Relaxed structures: amorphous Ni52N31Ta17

A learned potential made each cell by melting and quenching, and DFT then relaxed it at 0 K.

A cell of the glass, with its volume free (31 N, 52 Ni and 17 Ta atoms), relaxed in r2SCAN:
100
Lattice="10.344 0 0 0 10.344 0 0 0 10.344" pbc="T T T"
Ni 1.116 7.856 0.002
Ni 4.65 4.802 0.068
Ni 5.757 8.573 0.106
Ni 7.002 1.208 0.246
Ni 3.409 8.392 0.236
Ta 0.586 5.146 0.26
Ta 3.909 0.894 0.407
N 8.449 2.454 0.491
N 4.14 2.968 0.48
Ni 6.984 3.903 0.475
Ni 9.041 7.099 0.516
N 6.003 5.397 1.194
N 0.354 6.853 1.371
Ni 9.108 3.915 1.498
Ni 4.81 6.862 1.535
N 8.578 9.834 1.544
Ni 5.49 2.476 1.644
Ni 1.044 2.866 1.796
Ta 1.662 9.852 1.836
Ni 3.336 3.722 2.008
N 1.676 4.6 2.002
Ta 9.081 1.342 2.124
Ni 7.582 5.655 2.16
Ta 2.365 6.561 2.211
N 3.398 0.401 2.336
Ni 4.759 9.403 2.325
N 0.69 1.123 2.528
Ni 5.434 4.651 2.703
Ta 7.774 8.388 2.774
Ni 6.564 0.735 3.063
N 5.836 8.088 3.092
N 8.688 6.591 3.243
Ni 0.083 7.296 3.189
N 1.718 8.366 3.193
Ni 7.267 3.234 3.252
N 8.119 1.635 3.802
Ta 4.241 1.759 3.778
Ni 9.187 4.858 3.818
Ni 1.419 4.702 3.905
Ni 4.532 6.951 3.962
Ni 1.216 2.129 4.172
N 5.547 3.569 4.334
N 2.809 6.032 4.298
N 10.339 3.55 4.405
Ni 3.93 4.52 4.44
Ni 6.544 5.222 4.737
N 8.067 8.875 4.663
N 5.573 0.69 4.788
N 2.709 1.24 5.011
Ta 5.954 9.175 5.035
N 10.295 7.419 5.095
Ta 2.196 7.871 5.139
Ni 8.372 6.916 5.162
N 4.066 8.462 5.219
Ta 8.993 2.357 5.433
Ni 2.985 2.931 5.97
Ni 0.799 3.764 6.036
N 9.772 0.669 6.091
Ni 2.687 5.569 6.184
Ni 0.148 5.995 6.248
N 6.912 6.313 6.206
Ta 9.615 8.978 6.155
Ni 4.232 0.69 6.275
Ta 5.452 3.386 6.437
N 1.355 9.161 6.489
Ta 1.508 0.826 6.58
N 7.462 2.867 6.576
Ni 5.096 5.982 6.625
Ni 7.864 4.793 6.717
N 6.525 8.924 7.025
Ni 4.575 8.397 7.09
N 5.241 1.745 7.641
Ni 9.825 4.165 7.899
Ta 7.481 7.307 7.897
Ni 9.757 1.179 8.038
Ni 3.76 4.474 8.043
Ni 2.556 7.369 7.992
N 9.305 8.397 8.028
Ni 1.292 2.79 8.093
Ni 3.411 1.799 8.199
Ni 1.527 5.159 8.21
Ta 5.902 0.023 8.306
Ni 0.852 9.215 8.361
Ni 6.194 4.892 8.505
Ni 10.137 6.743 8.465
Ni 3.206 9.759 8.548
Ta 7.857 2.794 8.595
N 7.875 0.651 8.756
Ni 4.764 6.915 8.939
Ni 5.32 2.77 9.285
Ni 8.534 5.156 9.461
Ni 1.52 0.891 9.592
Ta 8.972 9.585 9.81
N 7.55 8.095 9.933
Ni 10.123 2.681 9.961
Ni 2.522 3.323 9.961
Ni 2.81 6.106 10.011
N 5.601 0.019 10.288
Ni 6.748 6.471 10.31
N 0.62 9.737 10.334

A cell of the glass, with its volume free (31 N, 52 Ni and 17 Ta atoms), relaxed in r2SCAN:
100
Lattice="10.4021 0 0 0 10.4021 0 0 0 10.4021" pbc="T T T"
Ni 7.671 0.155 0.342
Ta 7.986 7.876 0.468
Ni 6.059 1.846 0.615
N 6.45 9.14 0.616
Ni 3.524 9.517 0.569
Ni 1.164 8.725 0.831
N 4.597 0.687 0.931
Ta 4.625 5.256 0.907
Ta 0.299 2.606 0.953
N 6.279 6.552 0.966
Ni 9.784 10.257 1.17
N 2.246 2.211 1.269
N 2.763 7.959 1.253
Ta 1.487 6 1.47
N 0.164 4.494 1.696
Ni 1.755 0.474 1.801
Ni 8.689 5.117 1.828
Ni 8.339 2.049 1.853
Ni 6.614 3.748 1.91
N 3.036 5.076 2.137
N 8.651 7.053 2.197
Ni 3.992 1.781 2.35
Ta 5.608 9.894 2.286
Ni 8.003 0.007 2.93
Ta 9.96 8.418 2.886
N 5.616 4.893 3.003
Ta 6.692 6.664 2.988
N 5.098 8.011 3.004
Ni 10.25 1.186 3.058
N 1.092 7.109 3.128
Ta 3.047 8.036 3.299
Ni 6.171 1.799 3.432
Ni 9.896 3.832 3.446
N 3.436 2.653 3.904
Ta 3.898 4.56 3.869
Ni 7.466 4.443 4.111
Ta 2.176 1.116 4.262
Ni 8.415 2.093 4.281
Ni 8.975 6.411 4.292
N 2.858 9.624 4.406
Ni 7.709 8.605 4.529
N 3.153 6.416 4.559
Ni 1.024 6.025 4.669
Ni 5.463 8.189 4.835
N 9.448 8.224 4.87
Ni 4.485 0.051 5.008
Ni 9.582 10.152 4.967
Ni 7.031 0.329 5.228
N 5.647 1.53 5.219
Ni 0.155 2.148 5.159
Ni 6.876 6.34 5.733
N 0.74 0.238 5.946
N 1.942 2.56 5.881
Ta 9.395 4.349 5.92
Ni 6.741 2.796 6.011
N 4.123 4.403 6.048
N 7.384 4.559 6.011
Ta 3.981 2.424 6.221
Ni 2.146 9.402 6.196
N 0.636 5.417 6.433
Ta 3.97 6.395 6.375
Ni 2.226 4.425 6.54
N 5.642 7.578 6.602
Ni 8.786 7.837 6.553
Ni 8.72 1.298 6.796
N 9.968 2.682 6.89
Ni 5.928 9.457 6.907
N 2.662 7.825 7.168
Ni 10.364 9.646 7.34
Ta 1.238 1.556 7.53
Ni 3.789 0.125 7.816
N 5.545 0.515 7.897
Ni 7.33 4.434 7.86
Ta 1.201 6.615 7.926
N 10.007 7.881 7.949
N 3.231 1.944 8.042
Ni 6.723 7.398 8.117
Ni 4.278 8.154 8.227
Ni 7.983 9.612 8.272
Ta 7.019 1.687 8.47
Ni 9.581 3.301 8.581
Ni 2.086 9.044 8.612
Ni 5.078 5.835 8.754
Ni 8.895 6.617 8.752
Ni 2.92 4.82 9.093
N 8.587 4.781 9.183
Ni 9.362 0.924 9.265
N 0.52 2.046 9.409
Ni 5.674 3.623 9.417
Ni 5.747 9.906 9.417
Ni 9.899 8.816 9.573
N 1.454 5.837 9.753
Ni 1.198 0.279 9.888
Ta 3.417 1.806 10.098
N 4.007 3.738 10.147
Ni 7.181 5.56 10.09
Ni 3.063 7.078 10.06
Ni 10.121 5.037 10.193
Ni 7.97 3.271 10.304
Ni 5.357 7.71 10.272

A cell of the glass, with its volume free (31 N, 52 Ni and 17 Ta atoms), relaxed in r2SCAN:
100
Lattice="10.3928 0 0 0 10.3928 0 0 0 10.3928" pbc="T T T"
N 7.552 9.752 0.008
N 4.385 8.04 0.062
Ni 4.944 2.502 0.232
Ni 5.829 9.209 0.232
N 10.117 7.919 0.283
N 7.03 5.483 0.352
Ni 5.625 6.7 0.357
Ni 7.124 1.17 0.459
N 2.2 6.146 0.5
Ni 1.616 8.179 0.457
Ni 1.178 2.835 0.591
Ni 3.107 1.164 0.722
Ta 0.255 5.803 0.707
Ni 8.132 6.957 0.782
Ni 4.047 4.648 1.025
N 8.189 2.516 1.314
Ta 6.624 3.775 1.401
Ni 3.659 9.09 1.419
Ni 1.365 10.354 1.658
Ni 5.211 0.674 1.783
N 0.25 4.024 1.753
N 9.849 10.332 1.79
Ni 3.061 6.748 2.033
Ni 7.653 9.49 1.959
Ni 2.08 4.459 2.224
N 9.317 6.424 2.223
Ta 9.896 1.953 2.314
Ta 10.123 8.396 2.499
Ni 4.338 2.768 2.69
Ni 7.258 1.51 2.814
Ni 2.01 2.114 2.825
N 6.82 4.918 3.009
Ni 5.437 9.11 3.117
Ni 3.358 0.26 3.158
Ni 2.14 8.657 3.281
Ta 4.796 5.352 3.371
Ta 7.53 6.848 3.375
Ta 9.908 4.884 3.586
N 8.43 8.786 3.551
N 5.59 7.317 3.749
N 9.389 3.043 3.977
Ni 1.08 0.241 4.123
Ni 1.848 6.227 4.119
Ni 6.52 3.354 4.16
N 0.727 7.833 4.195
Ni 3.89 7.588 4.346
Ni 5.242 0.903 4.367
Ni 2.512 3.881 4.455
N 7.012 1.335 4.606
N 8.714 6.064 4.767
N 0.932 4.741 4.934
Ta 8.193 10.146 4.966
N 9.955 0.641 5.165
Ni 2.719 1.566 5.22
N 5.35 4.642 5.169
Ta 0.382 2.568 5.35
Ni 4.479 3.005 5.322
Ni 6.173 7.986 5.394
Ni 3.425 9.75 5.49
Ni 3.664 5.609 5.803
Ta 1.505 7.971 6.027
Ni 6.479 1.834 6.32
N 7.641 8.76 6.381
Ni 0.743 0.007 6.523
Ta 8.492 6.84 6.543
Ni 1.312 5.406 6.621
Ni 2.699 3.487 6.883
Ni 4.056 7.84 6.894
N 9.992 3.144 7.047
N 0.051 6.876 6.964
Ta 5.838 4.52 7.088
N 7.715 5.165 7.209
N 4.269 9.809 7.205
Ni 6.085 9.352 7.302
Ta 4.139 1.425 7.365
N 4.524 5.986 7.489
Ni 9.095 9.313 7.505
Ni 8.226 3.422 7.596
N 7.589 1.723 7.737
Ni 9.501 1.478 7.918
Ni 5.946 6.949 8.236
N 2.596 7.842 8.263
N 0.07 0 8.358
N 2.293 4.685 8.377
Ni 1.218 9.019 8.48
Ni 6.176 2.485 8.639
Ni 7.452 0.264 8.724
Ta 0.537 3.782 8.658
Ni 9.955 7.249 8.816
Ni 7.832 5.584 9.06
Ta 3.639 9.423 9.136
Ni 1.376 1.132 9.208
N 3.304 1.127 9.244
Ni 3.111 3.1 9.211
Ta 3.45 6.286 9.224
Ni 7.605 8.222 9.261
N 9.886 5.319 9.366
Ni 5.612 4.628 9.609
Ni 9.3 2.202 10.191
Ta 9.62 9.85 10.185

A cell of the glass, with its volume free (31 N, 52 Ni and 17 Ta atoms), relaxed in r2SCAN:
100
Lattice="10.3718 0 0 0 10.3718 0 0 0 10.3718" pbc="T T T"
Ni 10.161 7.711 0.346
Ni 6.251 8.843 0.375
Ni 6.576 4.793 0.457
Ni 3.786 8.57 0.62
Ni 6.923 0.916 0.651
N 1.276 6.743 0.704
Ni 8.704 9.584 0.802
Ni 2.783 0.464 0.866
Ta 4.553 2.966 1.016
Ni 5.34 6.729 1.032
Ni 7.855 7.072 1.046
Ta 2.975 5.744 1.126
Ni 9.161 1.64 1.359
N 2.647 3.692 1.407
Ni 0.501 10.227 1.429
N 5.085 4.853 1.512
Ni 0.346 5.547 1.746
Ni 4.928 0.029 1.806
Ni 1.676 8.166 1.822
Ta 1.052 2.583 2.109
Ta 8.522 4.236 2.122
N 1.805 0.653 2.439
Ni 7.184 9.306 2.459
N 5.18 1.801 2.578
N 8.418 6.224 2.614
N 10.315 4.091 2.927
Ta 9.551 7.864 2.894
Ni 3.358 1.665 3.031
Ni 5.89 4.165 3.108
Ni 6.663 6.575 3.111
Ni 9.286 0.209 3.218
Ta 7.077 1.571 3.224
N 3.109 5.92 3.172
N 5.454 9.261 3.201
Ta 3.97 7.875 3.289
Ni 2.096 9.682 3.698
N 7.58 3.419 3.787
Ni 1.473 6.634 3.805
N 8.437 9.1 4.015
N 1.946 2.57 4.158
Ta 3.247 4.198 4.179
Ni 4.628 0.155 4.319
N 5.377 6.974 4.439
Ni 0.702 4.261 4.616
N 10.297 7.236 4.724
N 2.596 8.126 4.762
Ni 0.524 1.469 4.917
Ta 6.598 8.641 4.865
N 6.632 0.587 4.952
N 4.993 4.238 5.033
Ni 10.057 9.098 5.283
Ni 8.486 0.803 5.531
Ni 2.898 1.496 5.476
Ta 8.428 3.297 5.657
N 2.204 4.802 5.828
N 7.474 6.988 5.841
N 9.733 4.706 5.957
Ni 3.557 9.384 6.049
Ta 5.719 5.829 6.081
N 10.185 0.333 6.186
Ta 9.348 6.658 6.305
Ta 2.289 7.016 6.46
Ni 5.59 3.207 6.606
N 7.052 4.364 6.555
N 5.404 8.949 6.606
N 4.285 1.784 6.66
Ta 5.856 0.537 6.795
Ni 1.234 9.859 7.05
N 4.082 6.441 7.152
Ta 0.943 4.299 7.258
Ni 7.14 8.113 7.315
Ni 10.334 1.697 7.464
Ni 9.051 9.883 7.531
N 2.608 8.699 7.634
Ni 7.838 1.916 7.69
N 0.707 6.273 7.674
Ni 0.105 7.934 8.101
Ta 3.198 1.623 8.327
Ni 7.482 4.263 8.329
N 1.417 2.66 8.363
Ta 4.497 8.085 8.418
Ni 3.2 5.666 8.701
Ni 5.185 4.464 8.835
Ni 7.022 10.193 8.878
N 6.526 8.328 9.035
Ni 5.924 2.136 9.073
Ni 6.696 6.451 9.132
Ni 2.486 9.757 9.179
Ni 8.429 8.177 9.271
N 4.211 2.992 9.359
Ni 8.958 1.056 9.514
Ni 0.86 5.784 9.494
Ni 0.112 9.717 9.492
Ni 4.733 0.159 9.759
Ni 0.941 1.506 9.912
Ni 2.204 3.612 9.895
Ni 8.772 5.45 9.959
N 3.946 6.915 10.053
Ni 7.869 3.016 10.28
Ni 10.16 3.567 10.369

A cell of the glass, with its volume free (31 N, 52 Ni and 17 Ta atoms), relaxed in r2SCAN:
100
Lattice="10.3601 0 0 0 10.3601 0 0 0 10.3601" pbc="T T T"
N 1.92 0.349 0.022
Ni 1.898 2.152 0.224
Ni 4.569 5.435 0.177
N 1.861 7.664 0.193
Ni 6.428 3.573 0.443
Ni 9.555 1.956 0.48
N 6.462 8.674 0.522
Ta 8.382 9.497 0.505
Ni 8.838 4.186 0.635
N 5.352 2.034 0.731
Ni 9.404 7.072 1.076
Ta 2.826 9.219 1.098
Ni 0.521 0.126 1.317
Ni 7.297 1.544 1.306
N 5.921 6.277 1.394
Ni 0.744 3.761 1.45
Ta 1.837 6.251 1.609
Ni 3.252 3.945 1.721
N 4.649 10.026 1.784
Ta 5.395 8.085 2.29
N 9.364 9.71 2.261
Ni 5.567 4.77 2.372
N 3.403 7.588 2.406
Ni 9.795 5.331 2.597
Ni 7.489 6.395 2.609
N 0.233 7.01 2.587
Ta 4.89 1.599 2.672
N 1.887 10.146 2.683
Ni 7.864 3.956 2.842
N 3.1 2.736 3.091
N 6.867 1.282 3.223
Ta 8.91 1.028 3.284
Ni 3.66 5.99 3.353
Ni 2.128 8.408 3.599
Ta 9.227 8.243 3.687
Ni 9.937 3.371 3.761
Ni 1.864 4.149 3.813
Ta 2.188 1.216 4.017
N 5.855 8.659 4.122
Ni 4.237 3.869 4.175
N 4.211 0.508 4.297
Ni 6.446 2.853 4.255
Ni 0.841 6.399 4.369
N 0.203 1.681 4.476
Ni 6.323 5.26 4.533
Ni 8.681 5.774 4.619
N 0.592 8.428 4.693
N 8.53 10.075 4.718
Ta 6.485 0.009 4.943
Ni 7.08 7.621 5.063
Ni 4.056 9.242 5.146
Ni 4.609 1.874 5.496
Ni 8.117 3.775 5.669
Ni 10.007 0.397 5.822
Ta 2.986 5.811 5.794
N 8.671 7.132 6.025
Ni 2.846 3.367 6.129
N 3.748 7.588 6.063
Ta 0.235 3.044 6.199
Ni 5.295 4.216 6.31
N 1.075 6.18 6.363
Ni 2.744 0.798 6.597
Ta 0.139 8.054 6.565
Ni 6.69 2.217 6.775
Ni 9.684 5.466 6.805
Ni 7.196 5.751 6.836
N 8.691 2.48 6.935
N 6.894 0.12 6.954
N 1.011 1.389 7.094
Ni 5.07 0.322 7.256
Ni 5.003 6.696 7.285
Ni 6.42 8.7 7.403
N 9.571 9.761 7.392
Ta 3.488 8.775 7.684
Ni 4.525 2.534 7.775
Ni 1.378 4.914 7.782
Ni 8.527 7.439 8.022
N 1.524 8.559 8.019
Ni 3.736 4.726 8.144
Ta 8.363 0.825 8.155
Ni 2.128 2.608 8.209
N 6.587 6.995 8.239
Ni 8.425 3.686 8.318
Ni 6.038 4.374 8.542
Ta 0.919 0.047 8.58
Ni 3.406 0.777 9.03
Ni 0.205 3.354 9.302
Ni 2.866 6.648 9.333
Ni 0.391 7.704 9.4
Ni 5.236 7.881 9.441
N 3.913 9.285 9.628
N 7.552 4.557 9.694
N 8.873 7.829 9.818
N 9.765 0.322 9.91
N 7.323 0.671 9.874
Ni 4.16 2.96 10.027
Ni 2.285 4.425 9.986
Ni 0.216 5.492 10.008
Ta 7.236 6.453 10.189
Ta 5.469 0.095 10.321

A cell of the glass, with its volume free (31 N, 52 Ni and 17 Ta atoms), relaxed in r2SCAN:
100
Lattice="10.3808 0 0 0 10.3808 0 0 0 10.3808" pbc="T T T"
Ta 1.835 8.331 0.061
N 1.395 2.072 0.187
N 4.473 2.197 0.232
N 3.252 9.863 0.289
Ni 5.113 0.37 0.399
Ta 4.043 4.169 0.407
Ni 1.915 5.684 0.481
Ni 8.301 7.685 0.524
Ta 9.807 2.343 0.584
N 7.713 1.949 0.728
N 7.86 9.481 0.758
N 5.755 5.197 1.102
N 8.949 5.999 1.082
Ni 6.112 8.676 1.101
N 0.661 9.033 1.526
Ni 1.885 3.322 1.561
Ni 4.585 6.594 1.614
Ni 0.006 7.292 1.59
Ni 3.64 8.865 1.851
Ni 10.245 4.729 1.954
Ni 9.379 9.613 1.97
Ni 4.805 2.064 2.068
N 1.194 5.994 2.154
Ta 7.038 0.681 2.257
Ta 7.372 5.743 2.275
N 9.952 2.926 2.51
N 3.44 3.422 2.673
Ni 1.553 10.065 2.721
N 5.952 9.296 2.831
Ni 5.197 4.345 2.923
N 3.461 7.331 3.013
Ta 2.84 5.376 3.206
Ni 9.363 1.386 3.332
Ni 8.525 3.689 3.433
N 5.736 1.567 3.625
N 7.468 7.078 3.696
N 8.339 10.237 3.669
Ni 4.588 10.272 3.701
N 6.854 4.414 3.841
Ni 0.61 6.029 3.948
Ni 0.595 3.423 3.964
N 2.773 0.211 4.215
Ni 10.074 9.468 4.276
Ta 3.549 2.18 4.356
Ni 4.659 7.05 4.428
Ta 2.377 8.452 4.381
Ta 6.94 8.897 4.46
Ni 9.091 7.283 4.576
N 0.513 7.766 4.71
Ta 6.629 2.726 5.049
Ni 0.854 1.245 5.132
N 1.824 2.872 5.235
Ni 4.318 4.805 5.322
Ni 9.393 4.98 5.326
Ta 6.995 5.828 5.336
Ni 8.28 0.546 5.592
Ni 1.846 4.672 5.667
Ni 9.246 2.706 5.822
N 4.736 3.009 5.805
N 5.949 7.474 5.764
Ni 5.626 0.411 5.951
N 10.09 10.376 5.983
Ni 2.861 0.099 6.171
Ni 0.577 6.759 6.301
N 3.005 8.516 6.283
Ni 3.019 6.568 6.42
Ni 9.403 8.715 6.55
Ta 4.859 8.476 7.031
Ni 1.501 2.697 7.128
Ni 3.943 1.992 7.19
Ni 5.524 3.998 7.205
Ni 7.962 4.186 7.21
Ni 8.687 6.494 7.209
Ni 0.016 4.533 7.323
Ni 7.351 9.641 7.261
Ni 7.162 1.852 7.376
Ni 1.906 8.256 7.738
Ta 0.388 0.371 7.805
N 2.367 1.058 7.773
N 8.27 8.159 7.924
Ni 3.152 4.498 7.985
Ni 5.476 0.232 8.322
Ni 9.475 2.569 8.266
Ni 1.306 6.038 8.538
N 5.208 7.376 8.673
Ni 9.914 7.875 8.779
N 4.795 4.477 8.902
N 7.783 4.977 8.897
N 0.899 9.206 8.993
Ni 5.478 2.5 9.081
Ni 3.508 6.596 9.148
Ni 6.827 8.362 9.137
N 9.533 0.954 9.292
Ni 1.253 3.688 9.432
Ta 6.157 5.855 9.599
Ta 7.637 0.528 9.695
Ta 2.925 1.206 9.725
Ta 9.582 5.242 9.722
Ni 4.37 8.756 9.658
Ni 7.64 3.312 9.792
